Relaxed point defects in BaZn3S4 (P3121)

Each is one defect in a periodic cell, named by the atoms that it adds and removes. Nearby atoms may have rearranged, and its site needn't be the most stable one. Unless it was free, the lattice is the bulk crystal's, which may come from another functional.

One interstitial Zn atom (Ba9S36Zn28, charge +1, atomic moments summing to 0.6 μB), relaxed in r2SCAN+rVV10:
73
Lattice="9.5025 5.4863 0 0 10.9725 0 0 0 15.429" pbc="T T T"
S 4.577 13.528 0.727
S 1.471 8.009 0.779
S 7.796 7.997 0.771
Zn 3.649 11.286 1.247
Zn 0.705 5.876 1.279
Zn 6.962 5.896 1.341
S 1.742 11.589 2.542
Zn 5.696 12.119 2.522
Zn 4.067 3.956 2.554
S 1.775 4.289 2.577
S 4.929 6.095 2.556
Zn 7.275 9.344 2.564
Zn 0.934 9.413 2.562
S 4.923 9.711 2.591
S 8.128 11.585 2.558
S 8.145 15.293 2.571
Zn 0.945 2.406 3.773
Zn 4.088 7.808 3.859
Zn 7.472 13.489 3.872
S 1.851 8.215 4.332
S 8.213 8.232 4.339
S 5.074 13.724 4.339
Ba 0.388 5.479 5.167
Ba 6.706 5.525 5.153
Ba 3.465 10.953 5.168
S 1.863 2.728 5.929
S 5.035 8.252 5.96
S 8.224 13.764 6.003
Zn 0.969 8.571 6.515
Zn 7.278 8.59 6.504
Zn 4.066 3.09 6.552
Zn 0.885 1.556 7.712
S 4.931 4.887 7.715
S 1.788 6.688 7.694
S 8.099 6.705 7.701
Zn 4.079 7.047 7.723
S 1.742 10.37 7.739
S 8.096 10.377 7.715
S 4.935 12.17 7.681
Zn 7.226 12.521 7.73
Zn 0.641 5.103 8.938
Zn 6.969 5.102 8.94
Zn 3.793 10.591 8.941
S 1.472 2.994 9.445
S 4.633 8.481 9.47
S 7.8 13.962 9.462
Ba 4.588 3.054 10.268
Ba 1.427 8.528 10.272
Ba 7.749 8.551 10.271
S 6.195 5.723 11.091
S 3.029 11.212 11.086
S 9.351 11.215 11.078
Zn 1.611 2.017 11.596
Zn 4.794 7.505 11.622
Zn 7.949 13.001 11.613
S 2.819 3.688 12.795
Zn 1.368 5.491 12.811
Zn 7.733 5.511 12.822
S 2.834 7.296 12.846
S 9.167 7.327 12.838
S 6.004 9.179 12.831
Zn 4.572 10.997 12.808
S 9.185 14.67 12.801
S 6.005 12.819 12.859
Zn 4.798 3.573 13.974
Zn 1.626 8.958 14.024
Zn 7.962 8.993 14.034
S 6.241 5.274 14.605
S 3.015 10.749 14.553
S 9.366 10.765 14.597
Ba 1.405 2.471 15.382
Ba 4.588 7.913 15.387
Ba 7.798 13.478 15.368

S in place of one Ba atom (Ba8S37Zn27, charge -2), loosely relaxed in r2SCAN+rVV10:
72
Lattice="9.5025 5.4863 0 0 10.9725 0 0 0 15.429" pbc="T T T"
Ba 1.465 2.442 0.02
Ba 4.614 7.896 0.03
Ba 7.769 13.373 0.001
S 1.488 7.799 0.7
S 7.844 7.925 0.841
S 4.637 13.485 0.818
Zn 3.918 11.328 1.32
Zn 0.624 5.755 1.409
Zn 6.938 5.835 1.413
S 1.781 11.247 2.216
Zn 0.914 9.143 2.478
S 5.016 9.785 2.55
S 8.077 11.592 2.546
Zn 4.072 3.971 2.634
S 4.921 6.141 2.6
Zn 7.27 9.403 2.585
S 8.144 15.205 2.577
S 1.745 4.166 2.657
Zn 7.246 13.387 3.834
Zn 4.128 8.144 3.898
S 1.949 11.532 4.249
Zn 0.982 2.547 4.296
S 1.871 8.059 4.252
S 5.035 13.732 4.321
S 8.185 8.316 4.42
Ba 6.699 5.531 5.146
Ba 0.247 5.598 5.183
S 5.008 8.261 6.021
S 8.238 13.787 5.963
Zn 1.06 8.756 6.323
Zn 4.096 2.892 6.417
S 1.831 3.215 6.355
Zn 7.215 8.628 6.545
S 4.956 4.83 7.723
S 8.128 6.735 7.736
S 1.765 6.779 7.722
Zn 4.078 6.974 7.703
S 1.748 10.413 7.742
S 4.984 12.15 7.675
Zn 7.246 12.568 7.712
Zn 0.954 1.587 7.763
S 8.078 10.392 7.801
Zn 3.842 10.508 8.748
Zn 0.702 5.075 8.874
Zn 6.954 5.114 8.917
S 4.665 8.44 9.473
S 7.82 13.978 9.496
S 1.445 2.978 9.611
Ba 4.596 3.013 10.248
Ba 7.787 8.538 10.318
Ba 1.441 8.563 10.261
S 3.089 11.188 11.043
S 6.212 5.705 11.112
S 9.395 11.21 11.093
Zn 4.803 7.487 11.62
Zn 7.972 12.965 11.624
Zn 1.662 1.941 11.696
S 2.854 7.257 12.842
Zn 4.57 10.937 12.802
S 2.862 3.649 12.861
Zn 1.374 5.449 12.856
Zn 7.721 5.452 12.863
S 9.187 7.251 12.904
S 6.029 9.123 12.864
S 6.019 12.767 12.867
S 9.188 14.616 12.855
Zn 1.668 8.92 14.036
Zn 4.811 3.454 14.09
Zn 7.962 8.892 14.119
S 6.23 5.215 14.641
S 3.069 10.697 14.575
S 9.364 10.666 14.633

S in place of one Ba atom (Ba8S37Zn27, charge -4), relaxed in r2SCAN+rVV10:
72
Lattice="9.5025 5.4863 0 0 10.9725 0 0 0 15.429" pbc="T T T"
Ba 7.757 13.504 0.017
Ba 1.382 2.452 0.052
S 1.452 8.043 0.784
S 7.766 8.042 0.779
S 4.584 13.541 0.821
Zn 0.657 5.925 1.339
Zn 6.98 5.942 1.409
Zn 3.793 11.448 1.513
S 4.912 9.717 2.421
S 8.111 11.631 2.391
S 4.901 6.233 2.53
S 1.729 11.586 2.536
Zn 4.052 4.096 2.563
S 1.739 4.302 2.578
Zn 0.813 9.465 2.623
S 8.029 15.255 2.552
Zn 7.205 9.509 2.688
Zn 1.029 2.306 3.892
Zn 4.012 8.157 3.873
Zn 7.033 12.936 4.094
S 8.226 8.076 4.23
S 4.921 2.911 4.307
S 1.746 8.123 4.251
Ba 0.163 5.473 5.123
Ba 6.625 5.462 5.135
S 6.412 10.959 5.159
S 1.741 2.844 6.02
S 4.928 8.034 5.968
S 8.207 13.83 6.011
Zn 7.059 8.918 6.16
Zn 3.999 2.811 6.417
Zn 0.995 8.619 6.396
Zn 6.999 12.137 7.136
Zn 0.795 1.514 7.662
S 4.901 4.732 7.749
S 1.734 6.659 7.691
S 8.012 6.689 7.716
Zn 4.043 6.857 7.715
S 1.676 10.348 7.731
S 8.141 10.246 7.849
S 4.845 12.252 7.927
Zn 3.733 10.488 8.762
Zn 7.005 4.993 8.871
Zn 0.641 5.064 8.955
S 4.566 8.411 9.446
S 1.451 2.935 9.499
S 7.761 13.888 9.481
Ba 1.329 8.538 10.212
Ba 4.59 3.065 10.328
Ba 7.737 8.461 10.255
S 6.176 5.73 11.097
S 3.018 11.157 11.087
S 9.352 11.2 11.124
Zn 1.619 1.956 11.625
Zn 4.753 7.507 11.602
Zn 7.913 13.021 11.596
Zn 1.366 5.492 12.849
S 2.793 7.337 12.83
S 5.995 9.181 12.811
S 9.164 14.676 12.842
S 2.808 3.658 12.869
Zn 7.676 5.503 12.851
S 9.159 7.307 12.873
Zn 4.505 10.981 12.855
S 5.989 12.786 12.906
Zn 4.773 3.492 14.091
Zn 1.618 9.028 14.078
Zn 7.945 8.979 14.079
S 6.18 5.271 14.619
S 3.036 10.78 14.643
S 9.372 10.757 14.599
Ba 4.576 7.942 15.394

S in place of one Ba atom (Ba8S37Zn27, charge -1, atomic moments summing to 0.7 μB), relaxed in r2SCAN+rVV10:
72
Lattice="9.5025 5.4863 0 0 10.9725 0 0 0 15.429" pbc="T T T"
Ba 4.613 7.884 0.016
S 1.484 7.833 0.725
S 7.855 7.929 0.841
S 4.635 13.487 0.817
Zn 4.011 11.301 1.241
Zn 0.616 5.763 1.403
Zn 6.94 5.846 1.409
S 1.858 11.251 2.224
Zn 0.876 9.116 2.52
Zn 4.077 3.964 2.636
S 4.913 6.132 2.608
Zn 7.275 9.4 2.576
S 5.024 9.78 2.555
S 8.082 11.591 2.552
S 8.144 15.228 2.606
S 1.744 4.16 2.66
Zn 7.238 13.37 3.836
Zn 4.131 8.132 3.899
Zn 0.925 2.547 4.229
S 2.098 11.585 4.206
S 1.869 8.122 4.305
S 4.998 13.665 4.312
S 8.174 8.283 4.413
Ba 6.663 5.52 5.173
Ba 0.256 5.598 5.194
S 5.009 8.265 6.019
S 8.206 13.775 5.968
S 1.848 3.136 6.285
Zn 1.011 8.694 6.41
Zn 4.125 2.909 6.453
Zn 7.211 8.616 6.559
S 4.945 4.828 7.725
S 1.767 6.75 7.727
S 8.124 6.725 7.729
Zn 4.078 6.983 7.706
S 1.753 10.418 7.707
S 4.983 12.139 7.676
Zn 7.24 12.548 7.73
Zn 0.941 1.585 7.772
S 8.085 10.381 7.791
Zn 3.835 10.508 8.754
Zn 0.667 5.103 8.926
Zn 6.957 5.111 8.928
S 4.654 8.438 9.475
S 7.823 13.977 9.491
S 1.447 2.996 9.583
Ba 4.599 3.014 10.247
Ba 7.777 8.535 10.311
Ba 1.438 8.568 10.26
S 3.082 11.194 11.038
S 6.209 5.705 11.114
S 9.378 11.213 11.113
Zn 4.8 7.485 11.625
Zn 7.962 12.982 11.625
Zn 1.658 1.958 11.68
S 2.866 3.66 12.849
S 2.85 7.265 12.849
Zn 4.568 10.941 12.792
Zn 1.379 5.457 12.858
Zn 7.723 5.463 12.862
S 9.186 7.267 12.894
S 6.023 9.129 12.869
S 6.015 12.767 12.871
S 9.187 14.626 12.856
Zn 1.664 8.925 14.031
Zn 4.814 3.46 14.076
Zn 7.963 8.908 14.113
S 6.232 5.216 14.648
S 3.059 10.711 14.571
S 9.372 10.682 14.638
Ba 1.472 2.467 15.411
Ba 7.772 13.384 15.423

S in place of one Ba atom (Ba8S37Zn27, charge -3, atomic moments summing to 0.7 μB), relaxed in r2SCAN+rVV10:
72
Lattice="9.5025 5.4863 0 0 10.9725 0 0 0 15.429" pbc="T T T"
Ba 1.399 2.457 0.028
Ba 7.74 13.505 0.043
S 7.783 8.019 0.726
S 1.444 8.046 0.783
S 4.58 13.551 0.808
Zn 0.64 5.939 1.355
Zn 6.964 5.935 1.393
Zn 3.8 11.458 1.517
Zn 4.045 4.132 2.51
S 4.901 6.264 2.519
Zn 7.287 9.46 2.51
S 4.968 9.777 2.51
S 1.738 11.615 2.548
S 8.078 11.642 2.475
S 8.035 15.286 2.545
S 1.73 4.315 2.567
Zn 0.809 9.505 2.584
Zn 1.014 2.346 3.887
Zn 4.002 8.137 3.87
S 1.734 8.144 4.219
S 8.191 8.197 4.248
Zn 6.921 12.844 4.208
S 4.918 3.018 4.296
Ba 0.221 5.482 5.131
Ba 6.68 5.477 5.142
S 5.912 10.967 5.143
S 1.735 2.819 6.028
S 4.918 7.942 5.963
S 8.197 13.74 6.009
Zn 6.92 9.081 6.078
Zn 4.001 2.827 6.387
Zn 1.019 8.616 6.363
Zn 0.801 1.461 7.661
S 1.726 6.654 7.696
S 8.025 6.661 7.724
Zn 4.038 6.826 7.747
S 1.722 10.318 7.721
S 4.962 12.152 7.749
Zn 7.284 12.475 7.744
S 4.893 4.692 7.756
S 8.085 10.297 7.786
Zn 3.789 10.467 8.743
Zn 0.643 5.025 8.912
Zn 6.957 5.033 8.882
S 1.443 2.911 9.476
S 4.58 8.378 9.454
S 7.776 13.908 9.536
Ba 7.736 8.441 10.217
Ba 1.387 8.514 10.234
Ba 4.577 2.983 10.278
S 6.166 5.676 11.099
S 3.047 11.158 11.056
S 9.366 11.164 11.103
Zn 1.617 1.949 11.618
Zn 4.77 7.47 11.622
Zn 7.957 12.946 11.67
S 2.821 3.65 12.832
S 6.001 9.167 12.788
S 9.169 14.652 12.833
Zn 1.375 5.477 12.853
Zn 7.678 5.475 12.853
S 2.809 7.317 12.856
S 9.158 7.286 12.854
Zn 4.51 10.965 12.852
S 5.991 12.775 12.898
Zn 7.958 8.989 14.025
Zn 4.776 3.496 14.076
Zn 1.622 9.017 14.079
S 6.168 5.28 14.609
S 3.045 10.774 14.648
S 9.362 10.764 14.603
Ba 4.585 7.983 15.405

S in place of one Ba atom (Ba8S37Zn27, charge +1, atomic moments summing to 0.7 μB), loosely relaxed in r2SCAN+rVV10:
72
Lattice="9.5025 5.4863 0 0 10.9725 0 0 0 15.429" pbc="T T T"
S 1.457 7.987 0.802
S 7.694 8.027 0.775
S 4.602 13.538 0.788
Zn 0.644 5.875 1.344
Zn 6.963 5.879 1.339
Zn 3.741 11.501 1.458
S 1.719 11.577 2.545
S 8.08 11.583 2.529
S 8.106 15.245 2.544
Zn 4.048 3.996 2.56
S 1.757 4.275 2.584
S 4.927 6.179 2.617
Zn 0.923 9.434 2.571
Zn 7.36 9.401 2.581
S 4.996 9.943 2.86
Zn 3.981 7.898 3.786
Zn 7.275 13.352 3.783
Zn 1.064 2.314 3.888
S 5.026 13.692 4.236
S 1.824 8.182 4.31
S 8.226 8.2 4.336
S 4.994 10.604 4.927
Ba 0.345 5.495 5.134
Ba 6.745 5.456 5.105
S 5.05 8.764 5.87
S 8.216 13.724 5.917
S 1.806 2.829 5.997
Zn 4.052 2.802 6.337
Zn 0.998 8.687 6.42
Zn 7.398 8.615 6.485
S 4.959 12.024 7.544
S 4.912 4.801 7.594
Zn 0.883 1.545 7.675
S 1.679 6.701 7.72
S 8.038 6.703 7.685
Zn 7.228 12.54 7.67
S 1.673 10.38 7.764
S 8.076 10.379 7.752
Zn 3.879 6.706 8.149
Zn 3.731 10.531 8.815
Zn 6.892 5.085 8.918
Zn 0.6 5.075 8.969
S 4.602 8.422 9.423
S 1.41 2.96 9.477
S 7.732 13.945 9.456
Ba 4.551 2.956 10.202
Ba 7.728 8.519 10.285
Ba 1.346 8.566 10.288
S 6.14 5.685 11.085
S 3.039 11.181 11.069
S 9.326 11.204 11.112
Zn 1.598 1.972 11.623
Zn 4.756 7.48 11.626
Zn 7.914 12.986 11.626
S 2.816 3.668 12.788
Zn 1.361 5.482 12.846
Zn 7.672 5.48 12.847
S 5.978 9.151 12.815
S 5.964 12.795 12.847
S 2.798 7.319 12.852
S 9.136 7.284 12.859
Zn 4.524 10.968 12.853
S 9.144 14.655 12.851
Zn 4.757 3.492 14.026
Zn 7.946 8.986 14.021
Zn 1.605 8.995 14.084
S 6.166 5.258 14.623
S 9.363 10.734 14.62
S 3.1 10.715 14.697
Ba 1.385 2.448 15.413
Ba 4.55 7.909 15.399
Ba 7.727 13.405 15.401

S in place of one Zn atom (Ba9S37Zn26, charge +2), relaxed in r2SCAN+rVV10:
72
Lattice="9.5025 5.4863 0 0 10.9725 0 0 0 15.429" pbc="T T T"
Ba 1.406 2.545 0.024
Ba 4.556 7.87 0.056
S 4.601 13.508 0.743
S 1.455 7.997 0.815
S 7.781 8.017 0.823
Zn 0.606 5.896 1.384
Zn 6.999 5.896 1.386
Zn 3.904 11.538 1.607
S 1.741 11.608 2.495
S 8.066 11.592 2.544
Zn 4.084 3.96 2.564
S 1.784 4.311 2.597
S 4.949 6.111 2.603
Zn 0.899 9.433 2.583
Zn 7.228 9.438 2.585
S 4.925 9.758 2.567
S 8.121 15.259 2.584
Zn 0.933 2.419 3.785
Zn 4.103 7.876 3.848
Zn 7.285 13.373 3.79
S 1.861 8.237 4.328
S 8.189 8.225 4.323
S 5.027 13.679 4.283
Ba 0.344 5.489 5.128
Ba 6.724 5.483 5.145
Ba 3.474 10.995 5.081
S 8.205 13.723 5.932
S 1.858 2.73 5.951
S 5.017 8.289 6.005
Zn 4.105 3.077 6.429
Zn 0.937 8.551 6.49
Zn 7.291 8.571 6.482
Zn 0.918 1.525 7.704
S 4.948 4.83 7.699
S 1.785 6.65 7.68
S 8.128 6.695 7.703
Zn 4.079 6.962 7.694
S 8.106 10.346 7.73
S 4.965 12.169 7.683
Zn 7.273 12.511 7.682
S 1.792 10.33 7.751
Zn 4.015 10.273 8.429
Zn 0.652 5.051 8.932
Zn 6.994 5.092 8.915
S 7.838 13.965 9.42
S 1.483 2.901 9.514
S 4.623 8.396 9.497
Ba 1.446 8.462 10.246
Ba 4.603 3.04 10.256
Ba 7.727 8.553 10.264
S 6.201 5.722 11.087
S 9.382 11.196 11.077
S 2.994 11.186 11.374
Zn 7.987 13.022 11.554
Zn 1.494 2.176 11.715
Zn 4.802 7.462 11.689
S 2.845 3.695 12.84
Zn 1.357 5.477 12.843
S 6.083 12.901 12.781
S 9.168 14.684 12.769
Zn 7.672 5.482 12.861
S 2.834 7.274 12.87
S 9.075 7.352 12.918
S 5.955 9.193 12.871
S 4.096 11.021 13.071
Zn 4.851 3.52 13.995
Zn 1.462 8.722 14.047
Zn 7.924 9.032 14.152
S 6.211 5.274 14.647
S 2.8 10.626 14.619
S 9.37 10.774 14.628
Ba 7.73 13.429 15.422

S in place of one Zn atom (Ba9S37Zn26, charge +1, atomic moments summing to 0.7 μB), relaxed in r2SCAN+rVV10:
72
Lattice="9.5025 5.4863 0 0 10.9725 0 0 0 15.429" pbc="T T T"
Ba 1.42 2.56 0.013
Ba 4.592 7.909 0.005
S 4.598 13.482 0.728
S 1.461 7.938 0.846
S 7.808 7.991 0.836
Zn 0.596 5.849 1.373
Zn 6.993 5.879 1.351
Zn 3.845 11.482 1.502
Zn 4.089 3.942 2.541
S 1.726 11.599 2.512
S 8.062 11.582 2.547
S 1.79 4.301 2.616
S 4.944 6.105 2.571
Zn 0.887 9.415 2.574
Zn 7.229 9.425 2.571
S 4.92 9.763 2.551
S 8.108 15.239 2.565
Zn 0.929 2.416 3.784
Zn 4.099 7.874 3.811
Zn 7.282 13.368 3.783
S 1.862 8.238 4.333
S 8.187 8.231 4.331
S 5.028 13.69 4.288
Ba 0.341 5.492 5.134
Ba 6.721 5.486 5.139
Ba 3.482 10.996 5.084
S 1.86 2.733 5.946
S 8.209 13.723 5.927
S 5.013 8.277 5.989
Zn 4.1 3.09 6.438
Zn 0.941 8.567 6.496
Zn 7.284 8.573 6.492
Zn 0.922 1.539 7.715
S 4.95 4.837 7.705
S 1.784 6.67 7.673
S 8.13 6.703 7.707
Zn 4.082 6.976 7.714
S 8.091 10.357 7.735
S 4.967 12.174 7.682
Zn 7.277 12.528 7.695
S 1.8 10.342 7.76
Zn 4.014 10.292 8.484
Zn 0.643 5.083 8.931
Zn 6.997 5.1 8.93
S 7.865 13.981 9.413
S 1.484 2.957 9.484
S 4.637 8.401 9.514
Ba 4.621 3.018 10.272
Ba 1.468 8.474 10.269
Ba 7.747 8.561 10.305
S 6.22 5.712 11.096
S 9.397 11.218 11.077
S 2.859 11.227 11.372
Zn 7.985 13.04 11.564
Zn 1.525 2.192 11.687
Zn 4.872 7.488 11.755
S 2.858 3.722 12.831
S 6.095 12.855 12.761
S 9.192 14.663 12.782
Zn 1.367 5.491 12.851
Zn 7.722 5.483 12.86
S 2.852 7.285 12.871
S 9.143 7.33 12.921
S 6.026 9.176 12.885
S 3.897 11.145 13.127
Zn 4.877 3.485 13.948
Zn 1.466 8.694 14.082
Zn 7.932 8.969 14.125
S 6.218 5.263 14.623
S 9.37 10.744 14.626
S 2.641 10.637 14.693
Ba 7.727 13.396 15.385

Ba in place of one S atom (Ba10S35Zn27, charge +2), relaxed in r2SCAN+rVV10:
72
Lattice="9.5025 5.4863 0 0 10.9725 0 0 0 15.429" pbc="T T T"
Ba 1.201 2.099 0.04
Ba 7.654 13.382 0.016
Ba 3.284 5.214 0.11
Ba 4.816 8.351 0.089
S 7.783 8.047 0.828
S 1.513 7.877 0.876
Zn 0.452 5.81 1.49
Zn 6.953 5.98 1.536
Zn 3.845 11.591 1.466
Zn 4.035 2.874 2.398
S 1.771 4.139 2.534
S 4.88 6.112 2.552
Zn 0.882 9.321 2.641
S 1.702 11.492 2.628
S 8.008 11.563 2.609
S 8.085 15.203 2.554
Zn 7.2 9.391 2.692
S 4.937 9.877 2.689
Zn 0.898 2.309 3.839
Zn 4.141 7.89 3.801
Zn 7.301 13.35 3.883
S 1.878 8.156 4.37
S 8.174 8.156 4.365
S 5.064 13.641 4.416
Ba 6.625 5.446 5.145
Ba 0.404 5.427 5.152
Ba 3.461 10.907 5.21
S 1.837 2.677 5.978
S 5.018 8.198 5.987
S 8.212 13.715 5.993
Zn 4.07 3.008 6.528
Zn 0.947 8.517 6.528
Zn 7.251 8.513 6.518
Zn 0.869 1.464 7.726
S 4.901 4.807 7.74
S 1.784 6.646 7.719
Zn 4.068 6.981 7.722
S 8.112 10.312 7.704
S 4.971 12.049 7.672
Zn 7.266 12.468 7.713
S 8.067 6.623 7.755
S 1.733 10.291 7.802
Zn 0.65 5.041 8.894
Zn 6.948 4.976 8.914
Zn 3.811 10.482 8.936
S 1.449 2.936 9.459
S 4.627 8.372 9.53
S 7.811 13.899 9.496
Ba 4.542 2.856 10.101
Ba 7.736 8.537 10.232
Ba 1.442 8.462 10.326
S 3.024 11.15 11.113
S 9.377 11.172 11.072
S 6.105 5.557 11.243
Zn 1.638 1.985 11.575
Zn 7.98 12.949 11.631
Zn 4.811 7.502 11.705
Zn 1.4 5.442 12.725
S 9.17 7.347 12.79
S 6.055 9.244 12.801
S 6.015 12.842 12.82
S 2.903 3.622 12.887
Zn 7.852 5.488 12.887
Zn 4.525 11.026 12.852
S 9.215 14.598 12.93
Zn 5.236 4.042 13.002
S 2.911 7.256 13.017
Zn 8.007 9.01 14.034
Zn 1.662 8.932 14.187
S 9.495 10.686 14.638
S 6.268 5.293 14.67
S 3.109 10.771 14.706

Ba in place of one S atom (Ba10S35Zn27, charge +4), loosely relaxed in r2SCAN+rVV10:
72
Lattice="9.5025 5.4863 0 0 10.9725 0 0 0 15.429" pbc="T T T"
S 1.59 8.117 0.811
S 7.774 8.067 0.791
Ba 5.019 12.482 1.263
Zn 0.654 5.929 1.376
Zn 2.88 9.988 1.371
Zn 7.065 6.001 1.497
S 7.957 11.667 2.432
S 1.736 4.248 2.548
S 4.958 6.181 2.624
Zn 7.244 9.412 2.576
S 4.849 9.721 2.569
S 1.71 11.621 2.575
S 8.026 15.216 2.587
Zn 0.742 9.447 2.836
Zn 3.852 4.362 3.217
Zn 0.851 2.398 3.882
Zn 4.129 7.882 3.928
Zn 7.32 13.377 3.92
S 4.974 13.657 4.222
S 1.839 8.174 4.365
S 8.128 8.264 4.364
Ba 0.256 5.48 5.18
Ba 6.754 5.514 5.245
Ba 3.436 10.934 5.197
S 1.812 2.74 5.971
S 5.006 8.249 6.02
S 8.169 13.726 6.006
Zn 4.018 3.04 6.589
Zn 0.93 8.54 6.552
Zn 7.223 8.591 6.597
S 4.933 12.113 7.642
S 4.923 4.832 7.716
S 1.777 6.633 7.652
Zn 4.055 6.985 7.733
Zn 0.851 1.528 7.778
S 8.054 6.7 7.808
S 1.717 10.351 7.757
S 8.087 10.372 7.761
Zn 7.216 12.503 7.768
Zn 3.79 10.537 8.934
Zn 0.644 5.098 8.951
Zn 6.937 5.056 8.999
S 1.47 2.99 9.48
S 4.657 8.434 9.466
S 7.769 13.938 9.508
Ba 4.554 2.922 10.165
Ba 1.449 8.46 10.206
Ba 7.755 8.596 10.292
S 3.048 11.194 11.13
S 9.39 11.217 11.128
S 6.081 5.599 11.298
Zn 1.654 2.051 11.618
Zn 4.784 7.543 11.598
Zn 7.994 13.004 11.636
Zn 4.671 11.05 12.734
S 9.305 14.81 12.684
Zn 1.439 5.479 12.825
S 2.861 7.332 12.845
S 6.02 9.213 12.845
S 2.895 3.67 12.948
Zn 7.827 5.605 12.903
S 9.175 7.442 12.851
S 6.08 12.898 13.005
Zn 5.13 4.093 13.166
Zn 1.799 9.139 13.814
Zn 7.972 9.129 14.038
S 9.453 10.822 14.655
S 3.152 10.856 14.662
S 6.363 5.165 14.77
Ba 8.23 13.691 15.22
Ba 4.696 7.746 15.299
Ba 1.279 2.412 15.4

Ba in place of one S atom (Ba10S35Zn27, charge -2), loosely relaxed in r2SCAN+rVV10:
72
Lattice="9.5025 5.4863 0 0 10.9725 0 0 0 15.429" pbc="T T T"
Ba 4.573 8.06 0.049
Zn 5.156 11.428 0.202
S 1.411 8.004 0.736
S 7.792 8.096 0.846
Zn 0.603 5.891 1.281
Zn 7.113 5.964 1.275
Ba 4.627 3.398 1.904
S 1.75 4.31 2.48
Zn 0.989 9.478 2.513
S 8.125 11.626 2.544
S 8.104 15.237 2.53
S 5.007 6.322 2.62
Zn 7.106 9.519 2.612
S 4.885 9.968 2.611
S 1.794 11.645 2.588
Zn 0.816 2.323 3.782
Zn 4.337 8.174 3.861
Zn 7.444 13.346 3.886
Zn 3.218 5.63 4.066
S 1.955 8.072 4.241
S 8.096 8.241 4.32
S 5.273 13.532 4.622
Ba 0.232 5.392 5.177
Ba 6.687 5.451 5.168
Ba 3.553 11.099 5.204
Zn 3.681 4.03 5.799
S 1.762 2.674 5.911
S 8.325 13.707 5.994
S 5.032 8.278 6.075
Zn 1.071 8.451 6.431
Zn 7.281 8.527 6.526
Zn 0.925 1.414 7.69
S 4.916 4.797 7.727
S 1.803 6.578 7.693
S 8.106 6.622 7.709
S 1.793 10.238 7.694
S 8.058 10.318 7.75
Zn 7.145 12.483 7.672
Zn 4.114 6.934 7.757
S 4.907 12.1 7.801
Zn 0.62 4.995 8.895
Zn 6.943 5.032 8.945
Zn 3.888 10.468 8.937
S 1.376 2.864 9.439
S 7.838 13.921 9.394
S 4.605 8.341 9.533
Ba 4.502 2.967 10.214
Ba 1.428 8.427 10.241
Ba 7.711 8.462 10.283
S 2.927 11.092 11.021
S 9.363 11.128 11.04
S 6.17 5.596 11.126
Zn 7.941 12.915 11.497
Zn 1.519 1.893 11.616
Zn 4.755 7.344 11.667
S 5.985 12.662 12.639
S 2.735 3.523 12.724
Zn 4.493 10.854 12.714
S 9.136 14.595 12.741
Zn 1.371 5.366 12.795
S 5.961 9.046 12.804
S 2.806 7.192 12.879
S 9.048 7.216 12.872
Zn 7.594 5.38 12.964
Zn 1.605 8.932 13.962
Zn 7.887 8.977 14.083
Zn 4.461 2.727 14.242
S 2.98 10.694 14.497
S 9.383 10.679 14.566
S 6.135 5.127 14.779
Ba 7.772 13.331 15.234
Ba 1.322 2.249 15.359

Ba in place of one S atom (Ba10S35Zn27, charge -4), loosely relaxed in r2SCAN+rVV10:
72
Lattice="9.5025 5.4863 0 0 10.9725 0 0 0 15.429" pbc="T T T"
Ba 4.599 8.05 0.047
Ba 1.5 2.551 0.128
Ba 7.943 13.351 0.055
Zn 3.802 4.9 0.538
S 1.422 8.383 0.703
S 4.958 13.118 0.715
S 7.784 8.046 0.86
Zn 3.731 11.274 1.341
Zn 6.984 5.948 1.458
Ba 1.657 5.878 2.274
Zn 3.721 3.408 2.581
S 4.913 6.267 2.589
Zn 0.85 9.603 2.57
S 1.779 11.678 2.565
Zn 7.2 9.438 2.702
S 4.89 9.835 2.685
S 8.082 11.576 2.673
S 8.049 15.287 2.683
Zn 1.048 2.897 3.51
Zn 7.171 13.31 3.796
Zn 4.112 7.99 3.933
S 1.777 8.299 4.327
S 5.019 13.645 4.383
S 7.931 8.173 4.469
Zn 3.141 4.399 5.096
Ba 6.433 5.426 5.212
Ba 3.409 11.159 5.234
Ba 0.019 5.313 5.367
S 1.628 2.614 5.935
S 8.116 13.68 6.006
S 4.805 8.301 6.143
Zn 0.857 8.51 6.51
Zn 7.075 8.53 6.576
Zn 0.82 1.467 7.707
S 4.861 4.809 7.828
S 1.675 6.631 7.767
S 8.011 6.656 7.766
Zn 4.011 6.895 7.828
S 1.696 10.269 7.795
S 4.852 12.126 7.796
Zn 7.095 12.506 7.764
S 7.923 10.302 7.929
Zn 3.852 10.488 8.943
Zn 0.556 5.03 8.997
Zn 6.825 5.104 8.983
S 1.378 2.897 9.517
S 7.796 13.966 9.474
S 4.609 8.38 9.568
Ba 4.541 2.982 10.224
Ba 1.434 8.467 10.292
Ba 7.766 8.421 10.367
S 3.024 11.141 11.11
S 6.197 5.677 11.223
S 9.401 11.154 11.176
Zn 7.988 12.959 11.566
Zn 1.636 1.959 11.682
Zn 4.792 7.464 11.726
S 2.882 3.621 12.801
Zn 4.626 10.996 12.808
S 6.074 12.788 12.794
S 9.194 14.644 12.774
Zn 7.766 5.477 12.926
S 2.824 7.335 12.896
S 6.056 9.155 12.874
Zn 1.428 5.453 12.993
S 9.208 7.288 12.967
Zn 1.662 9.138 13.989
Zn 4.829 3.348 14.114
Zn 8.029 9.026 14.144
S 3.083 10.86 14.517
S 6.309 5.178 14.713
S 9.468 10.706 14.742
